Relaxed structures: Fm-3m CaO(100) on R-3c GaBO3(10-14)

6 cells of CaO(100) on 2 of GaBO3(10-14), with [001] along [1-210]; the film is strained by −1.6% and −4.6% in the plane and +1.8% along its normal. The learned potential PET-MAD placed the film on the substrate, for up to three pairs of terminations. DFT then relaxed up to 6 Å on each side of the interface, with the rest of the substrate held and the rest of the film rigid, and the same atoms of each slab alone.

The interface (28 B, 48 Ca, 28 Ga and 132 O atoms), relaxed in r2SCAN+rVV10:
236
Lattice="4.5717 0 0 0 14.1554 0 0 0 50.4" pbc="T T F"
O 3.081 0.803 6.712
O 1.488 4.344 6.712
O 3.081 7.881 6.712
O 1.488 11.421 6.712
O 0.962 1.718 7.379
B 2.36 1.702 7.405
B 2.212 5.242 7.404
O 3.609 5.258 7.377
O 0.962 8.796 7.379
B 2.36 8.78 7.405
B 2.212 12.319 7.404
O 3.609 12.336 7.377
Ga 0.082 3.519 7.616
Ga 4.489 7.059 7.618
Ga 0.082 10.597 7.616
Ga 4.489 14.136 7.618
O 3.015 2.639 8.248
O 1.558 6.179 8.248
O 3.015 9.717 8.248
O 1.558 13.256 8.248
O 3.868 0.252 9.422
O 0.704 3.792 9.42
O 3.868 7.33 9.422
O 0.704 10.869 9.42
O 1.369 1.162 10.131
Ga 2.308 2.919 10.132
O 3.201 4.701 10.131
Ga 2.261 6.457 10.131
O 1.369 8.24 10.131
Ga 2.308 9.996 10.132
O 3.201 11.779 10.131
Ga 2.261 13.534 10.131
B 4.568 1.159 10.182
B 0.002 4.697 10.181
B 4.568 8.236 10.182
B 0.002 11.775 10.181
O 3.88 2.055 10.959
O 0.689 5.594 10.957
O 3.88 9.132 10.959
O 0.689 12.672 10.957
O 1.597 3.223 12.001
O 2.975 6.762 12.001
O 1.597 10.3 12.001
O 2.975 13.839 12.001
O 0.908 0.574 12.796
B 2.286 0.574 12.796
Ga 0 2.343 12.796
B 2.286 4.113 12.796
O 3.664 4.113 12.796
Ga 0 5.882 12.796
O 0.908 7.651 12.796
B 2.286 7.651 12.796
Ga 0 9.421 12.796
B 2.286 11.19 12.796
O 3.664 11.19 12.796
Ga 0 12.96 12.796
O 2.975 1.464 13.591
O 1.597 5.003 13.591
O 2.975 8.541 13.591
O 1.597 12.08 13.591
O 0.689 2.637 14.638
O 3.883 6.176 14.638
O 0.689 9.715 14.638
O 3.883 13.254 14.638
Ga 2.286 1.757 15.433
B 0 3.527 15.433
O 3.194 3.527 15.433
Ga 2.286 5.296 15.433
B 0 7.066 15.433
O 1.378 7.066 15.433
Ga 2.286 8.835 15.433
B 0 10.604 15.433
O 3.194 10.604 15.433
Ga 2.286 12.374 15.433
B 0 14.143 15.433
O 1.378 14.143 15.433
O 3.883 0.878 16.228
O 0.689 4.417 16.228
O 3.883 7.956 16.228
O 0.689 11.495 16.228
O 1.597 2.051 17.276
O 2.975 5.59 17.276
O 1.597 9.129 17.276
O 2.975 12.668 17.276
Ga 0 1.172 18.07
B 2.286 2.941 18.07
O 3.664 2.941 18.07
Ga 0 4.71 18.07
O 0.908 6.48 18.07
B 2.286 6.48 18.07
Ga 0 8.249 18.07
B 2.286 10.019 18.07
O 3.664 10.019 18.07
Ga 0 11.788 18.07
O 0.908 13.558 18.07
B 2.286 13.558 18.07
O 2.975 0.292 18.865
O 1.597 3.831 18.865
O 2.975 7.37 18.865
O 1.597 10.909 18.865
O 0.695 1.481 19.9
O 0.704 8.515 19.912
O 3.881 12.082 19.872
O 3.898 5.012 19.956
B 0.006 12.984 20.629
Ga 2.27 0.618 20.687
B 0.019 2.378 20.69
O 3.219 2.376 20.746
Ga 2.33 4.175 20.739
O 3.195 9.422 20.728
B 4.569 9.405 20.667
Ga 2.297 11.201 20.662
O 1.373 12.985 20.675
O 1.371 5.888 20.826
B 4.552 5.935 20.776
Ga 2.289 7.642 20.809
O 0.686 10.356 21.395
O 3.875 13.892 21.393
O 0.743 3.251 21.475
O 3.877 6.838 21.52
O 2.964 11.543 22.484
O 1.62 0.847 22.566
O 3.063 4.38 22.701
O 1.525 8.052 22.699
Ga 4.565 10.666 23.128
Ga 4.495 14.12 23.162
Ga 0.164 3.516 23.274
B 2.315 12.441 23.338
B 2.289 1.732 23.425
O 0.923 12.466 23.357
O 3.692 1.716 23.496
B 2.409 5.329 23.52
B 2.168 9.041 23.457
O 3.548 9.049 23.543
O 1.014 5.235 23.678
Ga 0.1 7.223 23.774
O 3.065 6.33 24.121
O 1.423 9.987 24.104
O 3.066 13.253 24.11
O 1.59 2.613 24.158
O 0.466 7.515 25.602
Ca 2.718 7.524 26.31
Ca 0.494 10.001 26.413
Ca 2.61 2.84 26.519
Ca 0.388 5.147 26.477
Ca 2.718 12.366 26.501
Ca 0.376 0.536 26.644
O 2.792 9.859 26.642
O 0.431 12.295 26.613
O 2.658 0.538 26.714
O 0.303 2.904 26.662
O 2.665 5.214 26.68
Ca 2.683 5.218 28.947
O 0.398 5.292 28.945
O 2.701 7.574 28.869
O 0.441 9.884 28.942
Ca 2.724 9.94 28.91
O 0.393 0.509 28.994
Ca 2.679 0.51 29.012
Ca 0.376 2.883 28.989
O 2.659 2.875 29.018
Ca 0.418 12.285 28.964
O 2.704 12.295 28.981
Ca 0.415 7.59 29.079
Ca 0.406 0.507 31.407
O 2.692 0.507 31.407
O 0.406 2.866 31.407
Ca 2.692 2.866 31.407
Ca 0.406 5.225 31.407
O 2.692 5.225 31.407
O 0.406 7.585 31.407
Ca 2.692 7.585 31.407
Ca 0.406 9.944 31.407
O 2.692 9.944 31.407
O 0.406 12.303 31.407
Ca 2.692 12.303 31.407
O 0.406 0.507 33.847
Ca 2.692 0.507 33.847
Ca 0.406 2.866 33.847
O 2.692 2.866 33.847
O 0.406 5.225 33.847
Ca 2.692 5.225 33.847
Ca 0.406 7.585 33.847
O 2.692 7.585 33.847
O 0.406 9.944 33.847
Ca 2.692 9.944 33.847
Ca 0.406 12.303 33.847
O 2.692 12.303 33.847
Ca 0.406 0.507 36.286
O 2.692 0.507 36.286
O 0.406 2.866 36.286
Ca 2.692 2.866 36.286
Ca 0.406 5.225 36.286
O 2.692 5.225 36.286
O 0.406 7.585 36.286
Ca 2.692 7.585 36.286
Ca 0.406 9.944 36.286
O 2.692 9.944 36.286
O 0.406 12.303 36.286
Ca 2.692 12.303 36.286
O 0.406 0.507 38.726
Ca 2.692 0.507 38.726
Ca 0.406 2.866 38.726
O 2.692 2.866 38.726
O 0.406 5.225 38.726
Ca 2.692 5.225 38.726
Ca 0.406 7.585 38.726
O 2.692 7.585 38.726
O 0.406 9.944 38.726
Ca 2.692 9.944 38.726
Ca 0.406 12.303 38.726
O 2.692 12.303 38.726
O 2.693 0.506 41.141
O 0.407 2.865 41.141
O 2.693 5.225 41.141
O 0.407 7.584 41.141
O 2.693 9.943 41.141
O 0.407 12.302 41.141
Ca 0.409 0.509 41.156
Ca 2.695 2.868 41.156
Ca 0.409 5.227 41.156
Ca 2.695 7.586 41.156
Ca 0.409 9.946 41.156
Ca 2.695 12.305 41.156
O 0.406 0.504 43.53
O 2.692 2.863 43.53
O 0.406 5.222 43.53
O 2.692 7.581 43.53
O 0.406 9.941 43.53
O 2.692 12.3 43.53
Ca 2.693 0.505 43.574
Ca 0.407 2.864 43.574
Ca 2.693 5.223 43.574
Ca 0.407 7.582 43.574
Ca 2.693 9.942 43.574
Ca 0.407 12.301 43.574

The strained slab of Fm-3m CaO(100) alone (48 Ca and 48 O atoms), relaxed in r2SCAN+rVV10:
96
Lattice="4.5717 0 0 0 14.1554 0 0 0 30.24" pbc="T T F"
Ca 0.485 0.623 6.626
Ca 2.77 2.982 6.627
Ca 0.485 5.341 6.627
Ca 2.771 7.7 6.627
Ca 0.485 10.059 6.627
Ca 2.77 12.419 6.627
O 2.771 0.622 6.654
O 0.485 2.982 6.654
O 2.771 5.341 6.654
O 0.485 7.7 6.654
O 2.771 10.059 6.654
O 0.485 12.418 6.654
O 0.484 0.623 9.023
Ca 2.77 0.623 9.034
Ca 0.484 2.982 9.034
O 2.77 2.982 9.022
O 0.484 5.341 9.022
Ca 2.77 5.341 9.034
Ca 0.484 7.7 9.034
O 2.77 7.7 9.022
O 0.484 10.06 9.023
Ca 2.77 10.06 9.034
Ca 0.484 12.419 9.034
O 2.77 12.419 9.022
Ca 0.484 0.623 11.458
O 2.77 0.623 11.458
O 0.484 2.983 11.458
Ca 2.77 2.983 11.458
Ca 0.484 5.342 11.458
O 2.77 5.342 11.458
O 0.484 7.701 11.458
Ca 2.77 7.701 11.458
Ca 0.484 10.06 11.458
O 2.77 10.06 11.458
O 0.484 12.42 11.458
Ca 2.77 12.42 11.458
O 0.484 0.623 13.898
Ca 2.77 0.623 13.898
Ca 0.484 2.983 13.898
O 2.77 2.983 13.898
O 0.484 5.342 13.898
Ca 2.77 5.342 13.898
Ca 0.484 7.701 13.898
O 2.77 7.701 13.898
O 0.484 10.06 13.898
Ca 2.77 10.06 13.898
Ca 0.484 12.42 13.898
O 2.77 12.42 13.898
Ca 0.484 0.623 16.338
O 2.77 0.623 16.338
O 0.484 2.983 16.338
Ca 2.77 2.983 16.338
Ca 0.484 5.342 16.338
O 2.77 5.342 16.338
O 0.484 7.701 16.338
Ca 2.77 7.701 16.338
Ca 0.484 10.06 16.338
O 2.77 10.06 16.338
O 0.484 12.42 16.338
Ca 2.77 12.42 16.338
O 0.484 0.623 18.777
Ca 2.77 0.623 18.777
Ca 0.484 2.983 18.777
O 2.77 2.983 18.777
O 0.484 5.342 18.777
Ca 2.77 5.342 18.777
Ca 0.484 7.701 18.777
O 2.77 7.701 18.777
O 0.484 10.06 18.777
Ca 2.77 10.06 18.777
Ca 0.484 12.42 18.777
O 2.77 12.42 18.777
Ca 0.487 0.625 21.207
O 2.771 0.623 21.192
O 0.485 2.982 21.192
Ca 2.773 2.985 21.207
Ca 0.487 5.344 21.207
O 2.771 5.341 21.192
O 0.485 7.7 21.192
Ca 2.773 7.703 21.207
Ca 0.487 10.062 21.207
O 2.771 10.06 21.192
O 0.485 12.419 21.192
Ca 2.773 12.421 21.207
O 0.485 0.62 23.582
Ca 2.771 0.621 23.626
Ca 0.485 2.981 23.626
O 2.771 2.98 23.582
O 0.485 5.339 23.582
Ca 2.771 5.34 23.626
Ca 0.485 7.699 23.626
O 2.771 7.698 23.582
O 0.485 10.057 23.582
Ca 2.771 10.058 23.626
Ca 0.485 12.418 23.626
O 2.771 12.416 23.582
